Relaxed structures from a DFT study of an adlayer of NH3 on Rh(211)

They can include metastable forms and reference structures, such as a clean host or a free molecule. Learned potentials proposed many of the starting structures, and made any amorphous part.

A slab (H27N9Rh72), relaxed in rev-vdW-DF2 with the first 36 atoms held:
108
Lattice="10.4379 0 0 -2.0876 10.227 0 0 0 25" pbc="T T F"
Rh 9.394 0.852 6
Rh 7.307 2.557 6
Rh 5.219 4.261 6
Rh 3.131 5.966 6
Rh 1.044 7.67 6
Rh -1.044 9.375 6
Rh 3.479 0 6.778
Rh 1.392 1.704 6.778
Rh -0.696 3.409 6.778
Rh 7.654 5.114 6.778
Rh 5.567 6.818 6.778
Rh 3.479 8.523 6.778
Rh 5.915 0.852 7.556
Rh 3.827 2.557 7.556
Rh 1.74 4.261 7.556
Rh -0.348 5.966 7.556
Rh 8.002 7.67 7.556
Rh 5.915 9.375 7.556
Rh 0 0 8.334
Rh 8.35 1.704 8.334
Rh 6.263 3.409 8.334
Rh 4.175 5.114 8.334
Rh 2.088 6.818 8.334
Rh 0 8.523 8.334
Rh 2.436 0.852 9.112
Rh 0.348 2.557 9.112
Rh 8.698 4.261 9.112
Rh 6.611 5.966 9.112
Rh 4.523 7.67 9.112
Rh 2.436 9.375 9.112
Rh 6.959 0 9.89
Rh 4.871 1.704 9.89
Rh 2.783 3.409 9.89
Rh 0.696 5.114 9.89
Rh -1.392 6.818 9.89
Rh 6.959 8.523 9.89
Rh 9.382 0.84 10.648
Rh 7.304 2.545 10.646
Rh 5.211 4.246 10.628
Rh 3.118 5.959 10.63
Rh 1.034 7.66 10.648
Rh -1.052 9.36 10.639
Rh 1.375 1.691 11.406
Rh 9.731 3.389 11.448
Rh 7.645 5.093 11.406
Rh 5.553 6.803 11.389
Rh 3.459 8.51 11.407
Rh 1.381 10.208 11.412
Rh 5.903 0.833 12.239
Rh 3.835 2.555 12.198
Rh 1.718 4.255 12.218
Rh -0.374 5.947 12.239
Rh 8.006 7.673 12.214
Rh 5.904 9.38 12.217
Rh 8.35 1.699 12.983
Rh 6.25 3.419 12.987
Rh 4.181 5.122 12.952
Rh 2.098 6.809 12.993
Rh -0.007 8.53 12.991
Rh -2.078 10.214 12.991
Rh 2.443 0.863 13.687
Rh 6.591 5.956 13.684
Rh 4.508 7.648 13.687
Rh 0.354 2.526 13.793
Rh 8.665 4.245 13.778
Rh 2.418 9.347 13.763
Rh 6.974 0.018 14.47
Rh 4.874 1.698 14.46
Rh 2.813 3.441 14.468
Rh 0.699 5.138 14.458
Rh -1.381 6.838 14.467
Rh 6.91 8.482 14.461
H 7.153 2.967 15.45
H 9.829 0.766 15.496
H 1.45 7.679 15.464
N 7.886 3.648 15.74
N 1.84 8.607 15.725
N 0.04 1.535 15.757
H 4.793 4.645 15.751
H 3.503 5.656 15.755
H 0.958 1.11 15.954
N 3.795 4.699 16.016
H 1.107 9.221 16.1
H 7.431 4.466 16.164
H 8.537 3.218 16.408
H 6.542 6.73 16.417
H 5.248 7.747 16.396
H 2.628 8.496 16.373
N 6.273 7.721 16.506
H -1.562 8.46 16.497
H -0.289 2.025 16.602
H 3.472 1.985 16.615
N 0.695 4.866 16.647
N -1.163 7.512 16.574
N 7.268 0.31 16.654
N 4.454 1.665 16.651
H 1.169 3.959 16.759
H 8.241 0.053 16.86
H 7.14 1.293 16.919
H -0.188 7.6 16.882
H 3.697 4.571 17.032
H -0.26 4.796 17.017
H 4.471 0.736 17.088
H 1.201 5.559 17.213
H 4.979 2.308 17.258
H 8.762 7.011 17.308
H 4.581 9.976 17.275
H 6.529 8.063 17.444

A slab (H27N9Rh72), relaxed in rev-vdW-DF2 with the first 36 atoms held:
108
Lattice="10.4379 0 0 -2.0876 10.227 0 0 0 25" pbc="T T F"
Rh 9.394 0.852 6
Rh 7.307 2.557 6
Rh 5.219 4.261 6
Rh 3.131 5.966 6
Rh 1.044 7.67 6
Rh -1.044 9.375 6
Rh 3.479 0 6.778
Rh 1.392 1.704 6.778
Rh -0.696 3.409 6.778
Rh 7.654 5.114 6.778
Rh 5.567 6.818 6.778
Rh 3.479 8.523 6.778
Rh 5.915 0.852 7.556
Rh 3.827 2.557 7.556
Rh 1.74 4.261 7.556
Rh -0.348 5.966 7.556
Rh 8.002 7.67 7.556
Rh 5.915 9.375 7.556
Rh 0 0 8.334
Rh 8.35 1.704 8.334
Rh 6.263 3.409 8.334
Rh 4.175 5.114 8.334
Rh 2.088 6.818 8.334
Rh 0 8.523 8.334
Rh 2.436 0.852 9.112
Rh 0.348 2.557 9.112
Rh 8.698 4.261 9.112
Rh 6.611 5.966 9.112
Rh 4.523 7.67 9.112
Rh 2.436 9.375 9.112
Rh 6.959 0 9.89
Rh 4.871 1.704 9.89
Rh 2.783 3.409 9.89
Rh 0.696 5.114 9.89
Rh -1.392 6.818 9.89
Rh 6.959 8.523 9.89
Rh 9.382 0.84 10.648
Rh 7.304 2.545 10.646
Rh 5.211 4.246 10.628
Rh 3.118 5.959 10.63
Rh 1.034 7.66 10.648
Rh -1.052 9.36 10.639
Rh 1.375 1.691 11.406
Rh 9.731 3.389 11.448
Rh 7.645 5.092 11.406
Rh 5.553 6.803 11.389
Rh 3.459 8.51 11.407
Rh 1.382 10.208 11.412
Rh 5.903 0.833 12.239
Rh 3.835 2.555 12.198
Rh 1.718 4.254 12.218
Rh -0.373 5.947 12.239
Rh 8.006 7.673 12.214
Rh 5.904 9.38 12.217
Rh 8.35 1.699 12.983
Rh 6.25 3.418 12.987
Rh 4.181 5.122 12.952
Rh 2.098 6.809 12.993
Rh -0.006 8.53 12.992
Rh -2.078 10.214 12.99
Rh 2.443 0.863 13.687
Rh 6.591 5.955 13.684
Rh 4.508 7.648 13.687
Rh 0.354 2.525 13.793
Rh 8.665 4.244 13.777
Rh 2.418 9.347 13.763
Rh 6.974 0.017 14.47
Rh 4.874 1.698 14.46
Rh 2.813 3.442 14.468
Rh 0.698 5.138 14.457
Rh -1.381 6.838 14.467
Rh 6.91 8.482 14.461
H 9.828 0.764 15.498
H 7.145 2.982 15.451
H 1.457 7.675 15.464
N 7.893 3.647 15.74
N 1.842 8.605 15.724
N 0.044 1.53 15.758
H 4.793 4.643 15.756
H 3.506 5.656 15.751
H 0.961 1.098 15.945
N 3.794 4.699 16.017
H 1.106 9.216 16.098
H 7.459 4.467 16.181
H 8.547 3.196 16.391
H 6.538 6.733 16.423
H 5.248 7.754 16.392
H 2.629 8.498 16.374
N 6.272 7.725 16.505
H -1.556 8.458 16.5
H -0.276 2.014 16.61
H 3.464 1.982 16.609
N 0.694 4.861 16.646
N -1.161 7.509 16.574
N 7.262 0.311 16.655
N 4.447 1.665 16.651
H 1.172 3.955 16.753
H 8.237 0.068 16.866
H 7.12 1.294 16.914
H -0.185 7.591 16.88
H 3.692 4.575 17.032
H -0.26 4.785 17.016
H 4.465 0.737 17.09
H 1.197 5.553 17.215
H 4.966 2.311 17.259
H 8.763 7.008 17.308
H 4.579 9.973 17.274
H 6.527 8.072 17.441

A slab (H30N10Rh72), relaxed in rev-vdW-DF2 with the first 36 atoms held:
112
Lattice="10.4379 0 0 -2.0876 10.227 0 0 0 25" pbc="T T F"
Rh 9.394 0.852 6
Rh 7.307 2.557 6
Rh 5.219 4.261 6
Rh 3.131 5.966 6
Rh 1.044 7.67 6
Rh -1.044 9.375 6
Rh 3.479 0 6.778
Rh 1.392 1.704 6.778
Rh -0.696 3.409 6.778
Rh 7.654 5.114 6.778
Rh 5.567 6.818 6.778
Rh 3.479 8.523 6.778
Rh 5.915 0.852 7.556
Rh 3.827 2.557 7.556
Rh 1.74 4.261 7.556
Rh -0.348 5.966 7.556
Rh 8.002 7.67 7.556
Rh 5.915 9.375 7.556
Rh 0 0 8.334
Rh 8.35 1.704 8.334
Rh 6.263 3.409 8.334
Rh 4.175 5.114 8.334
Rh 2.088 6.818 8.334
Rh 0 8.523 8.334
Rh 2.436 0.852 9.112
Rh 0.348 2.557 9.112
Rh 8.698 4.261 9.112
Rh 6.611 5.966 9.112
Rh 4.523 7.67 9.112
Rh 2.436 9.375 9.112
Rh 6.959 0 9.89
Rh 4.871 1.704 9.89
Rh 2.783 3.409 9.89
Rh 0.696 5.114 9.89
Rh -1.392 6.818 9.89
Rh 6.959 8.523 9.89
Rh 9.387 0.843 10.641
Rh 7.293 2.545 10.648
Rh 5.21 4.248 10.642
Rh 3.12 5.954 10.641
Rh 1.034 7.652 10.65
Rh -1.051 9.365 10.641
Rh 1.378 1.687 11.443
Rh 9.734 3.39 11.411
Rh 7.641 5.095 11.396
Rh 5.551 6.797 11.4
Rh 3.463 8.505 11.394
Rh 1.374 10.215 11.41
Rh 5.919 0.853 12.226
Rh 3.812 2.534 12.227
Rh 1.723 4.242 12.228
Rh -0.348 5.968 12.235
Rh 8.015 7.663 12.188
Rh 5.906 9.383 12.191
Rh 8.331 1.722 12.985
Rh 6.261 3.421 13.035
Rh 4.18 5.121 12.97
Rh 2.1 6.82 13.036
Rh 0.017 8.505 12.986
Rh 8.341 10.216 12.974
Rh 8.677 4.271 13.681
Rh 6.595 5.959 13.704
Rh 4.519 7.654 13.711
Rh 2.449 9.355 13.67
Rh 2.417 0.817 13.794
Rh 0.322 2.54 13.791
Rh 6.931 8.495 14.387
Rh 4.871 1.668 14.461
Rh 2.826 3.452 14.483
Rh 0.664 5.115 14.466
Rh 9.008 6.825 14.483
Rh 4.889 10.202 14.47
H 9.725 0.883 15.498
H -1.032 9.612 15.497
N 10 1.858 15.721
H 4.812 4.626 15.725
N -0.169 10.14 15.727
H 3.513 5.616 15.876
H 9.15 2.371 16.003
H 6.663 2.951 15.96
H 1.49 7.376 16.039
H 0.553 9.464 16.028
H 7.68 4.18 16.077
N 3.832 4.651 16.051
H 2.827 8.262 16.067
H 1.734 0.565 16.498
H 0.232 1.866 16.499
H 5.678 7.362 16.457
N 7.322 0.137 16.636
N 4.468 1.407 16.616
N 7.335 3.374 16.637
H 1.371 3.9 16.619
N 0.661 4.652 16.634
H 3.574 1.91 16.705
N 8.93 7.036 16.663
N 1.994 8.047 16.652
H 4.313 0.41 16.817
H 6.071 9.808 16.849
H 7.495 1.119 16.899
H -0.232 4.25 16.941
H 7.993 7.34 16.982
H -0.81 7.711 16.996
H 3.799 4.457 17.06
H 9.122 6.143 17.126
H 4.464 9.997 17.204
H 5.128 1.785 17.304
H 0.951 5.368 17.309
H 6.792 3.771 17.415
N 5.964 7.205 17.445
H 2.328 7.532 17.477
H 5.876 6.194 17.593
H 5.26 7.645 18.047

A slab (H30N10Rh72), relaxed in rev-vdW-DF2 with the first 36 atoms held:
112
Lattice="10.4379 0 0 -2.0876 10.227 0 0 0 25" pbc="T T F"
Rh 9.394 0.852 6
Rh 7.307 2.557 6
Rh 5.219 4.261 6
Rh 3.131 5.966 6
Rh 1.044 7.67 6
Rh -1.044 9.375 6
Rh 3.479 0 6.778
Rh 1.392 1.704 6.778
Rh -0.696 3.409 6.778
Rh 7.654 5.114 6.778
Rh 5.567 6.818 6.778
Rh 3.479 8.523 6.778
Rh 5.915 0.852 7.556
Rh 3.827 2.557 7.556
Rh 1.74 4.261 7.556
Rh -0.348 5.966 7.556
Rh 8.002 7.67 7.556
Rh 5.915 9.375 7.556
Rh 0 0 8.334
Rh 8.35 1.704 8.334
Rh 6.263 3.409 8.334
Rh 4.175 5.114 8.334
Rh 2.088 6.818 8.334
Rh 0 8.523 8.334
Rh 2.436 0.852 9.112
Rh 0.348 2.557 9.112
Rh 8.698 4.261 9.112
Rh 6.611 5.966 9.112
Rh 4.523 7.67 9.112
Rh 2.436 9.375 9.112
Rh 6.959 0 9.89
Rh 4.871 1.704 9.89
Rh 2.783 3.409 9.89
Rh 0.696 5.114 9.89
Rh -1.392 6.818 9.89
Rh 6.959 8.523 9.89
Rh 9.386 0.839 10.642
Rh 7.294 2.546 10.645
Rh 3.124 5.956 10.645
Rh 1.035 7.662 10.642
Rh -1.057 9.362 10.647
Rh 5.21 4.242 10.65
Rh 1.378 1.685 11.395
Rh 9.725 3.39 11.399
Rh 7.639 5.095 11.397
Rh 5.551 6.802 11.411
Rh 3.464 8.505 11.437
Rh 1.382 10.21 11.413
Rh 5.902 0.831 12.225
Rh 3.825 2.558 12.233
Rh 1.753 4.253 12.189
Rh -0.355 5.973 12.192
Rh 8.005 7.667 12.229
Rh 5.904 9.354 12.221
Rh 0 0.009 13.029
Rh 8.359 1.711 12.976
Rh 6.277 3.414 13.046
Rh 4.191 5.094 12.991
Rh 2.076 6.807 12.976
Rh -0.02 8.541 12.989
Rh 2.412 0.863 13.691
Rh 0.334 2.553 13.702
Rh 8.696 4.24 13.715
Rh 6.621 5.938 13.687
Rh 4.506 7.652 13.77
Rh 2.415 9.356 13.78
Rh 0.67 5.081 14.393
Rh 7.007 0.044 14.478
Rh 4.845 1.703 14.452
Rh 2.748 3.412 14.487
Rh -1.377 6.795 14.468
Rh 6.949 8.475 14.456
H 3.049 6.35 15.492
H 1.244 7.77 15.537
H 8.085 2.079 15.628
N 3.986 6.745 15.702
N 1.623 8.718 15.728
H 4.652 5.968 15.784
H 0.828 9.342 15.909
H -1.468 9.67 15.965
H 0.944 1.009 16.117
N 7.998 1.159 16.099
H 6.762 4.705 16.096
H 8.96 0.812 16.236
H 2.259 8.702 16.535
N 4.882 1.346 16.616
H -0.375 3.48 16.587
N -1.193 6.621 16.644
H 3.974 7.322 16.552
N 6.628 8.332 16.616
N 0.614 0.199 16.677
H 5.474 0.502 16.655
N 2.713 3.75 16.652
H 5.684 8.72 16.733
H 2.842 4.752 16.821
H -0.34 6.064 16.781
H 3.956 1.128 17.002
H 7.578 1.298 17.026
H 8.435 6.092 17.011
H 6.653 7.365 16.958
H 1.794 3.502 17.078
N 6.825 4.807 17.131
H 7.283 8.919 17.148
H 5.318 2.083 17.183
H 3.457 3.263 17.16
H -1.089 7.499 17.165
H 1.342 0.001 17.374
H 7.359 3.995 17.459
H 5.876 4.707 17.509
N -0.085 3.256 17.557
H -0.314 2.27 17.714
H -0.644 3.822 18.2

A slab (H30N10Rh72), relaxed in rev-vdW-DF2 with the first 36 atoms held:
112
Lattice="10.4379 0 0 -2.0876 10.227 0 0 0 25" pbc="T T F"
Rh 9.394 0.852 6
Rh 7.307 2.557 6
Rh 5.219 4.261 6
Rh 3.131 5.966 6
Rh 1.044 7.67 6
Rh -1.044 9.375 6
Rh 3.479 0 6.778
Rh 1.392 1.704 6.778
Rh -0.696 3.409 6.778
Rh 7.654 5.114 6.778
Rh 5.567 6.818 6.778
Rh 3.479 8.523 6.778
Rh 5.915 0.852 7.556
Rh 3.827 2.557 7.556
Rh 1.74 4.261 7.556
Rh -0.348 5.966 7.556
Rh 8.002 7.67 7.556
Rh 5.915 9.375 7.556
Rh 0 0 8.334
Rh 8.35 1.704 8.334
Rh 6.263 3.409 8.334
Rh 4.175 5.114 8.334
Rh 2.088 6.818 8.334
Rh 0 8.523 8.334
Rh 2.436 0.852 9.112
Rh 0.348 2.557 9.112
Rh 8.698 4.261 9.112
Rh 6.611 5.966 9.112
Rh 4.523 7.67 9.112
Rh 2.436 9.375 9.112
Rh 6.959 0 9.89
Rh 4.871 1.704 9.89
Rh 2.783 3.409 9.89
Rh 0.696 5.114 9.89
Rh -1.392 6.818 9.89
Rh 6.959 8.523 9.89
Rh 9.384 0.846 10.644
Rh 7.303 2.545 10.645
Rh 5.209 4.248 10.63
Rh 3.124 5.955 10.634
Rh 1.035 7.661 10.634
Rh -1.055 9.362 10.63
Rh 1.375 1.691 11.401
Rh 9.728 3.39 11.448
Rh 7.645 5.094 11.401
Rh 5.551 6.804 11.402
Rh 3.465 8.504 11.424
Rh 1.382 10.208 11.403
Rh 5.908 0.825 12.232
Rh 3.828 2.557 12.213
Rh 1.725 4.24 12.235
Rh -0.363 5.946 12.235
Rh 8.003 7.671 12.214
Rh 5.89 9.363 12.232
Rh 2.08 6.808 12.946
Rh 8.347 1.7 12.985
Rh 6.25 3.415 12.979
Rh 4.189 5.104 12.968
Rh -0.012 8.534 12.967
Rh -2.079 10.216 12.977
Rh 2.434 0.846 13.68
Rh 6.606 5.962 13.679
Rh 0.34 2.522 13.782
Rh 8.668 4.247 13.779
Rh 4.504 7.646 13.762
Rh 2.414 9.348 13.765
Rh 6.99 0.038 14.484
Rh 4.863 1.698 14.454
Rh 2.804 3.427 14.465
Rh 0.72 5.144 14.461
Rh -1.38 6.839 14.464
Rh 6.957 8.514 14.453
H 9.935 0.697 15.432
H 7.026 3.112 15.432
H 3.069 6.203 15.373
H 1.294 7.628 15.362
N 0.025 1.543 15.744
N 7.788 3.755 15.743
N 3.936 6.7 15.675
N 1.594 8.579 15.675
H 4.68 6 15.804
H 0.748 9.153 15.799
H 0.955 1.224 16.052
H 7.343 4.615 16.091
H 9.98 2.009 16.526
H 8.347 3.321 16.491
H 4.391 3.677 16.51
H 3.775 7.226 16.547
H 4.906 0.183 16.586
H 3.463 1.008 16.617
N 4.487 1.118 16.577
N 3.372 3.79 16.608
N 0.47 4.783 16.621
N -1.134 7.41 16.613
N 6.474 8.078 16.584
H 5.479 8.323 16.596
H -1.421 8.398 16.561
H 2.127 8.523 16.556
N 7.373 0.554 16.672
H 6.552 7.054 16.666
H 8.388 0.523 16.827
H 7.077 1.531 16.783
H 0.776 3.813 16.751
H -0.535 4.837 16.814
H 3.199 4.746 16.936
H -0.161 7.392 16.936
H 3.05 3.15 17.346
H 0.956 5.364 17.318
H 8.732 6.952 17.334
H 6.946 0.03 17.45
H 4.801 1.627 17.413
H 6.928 8.511 17.4
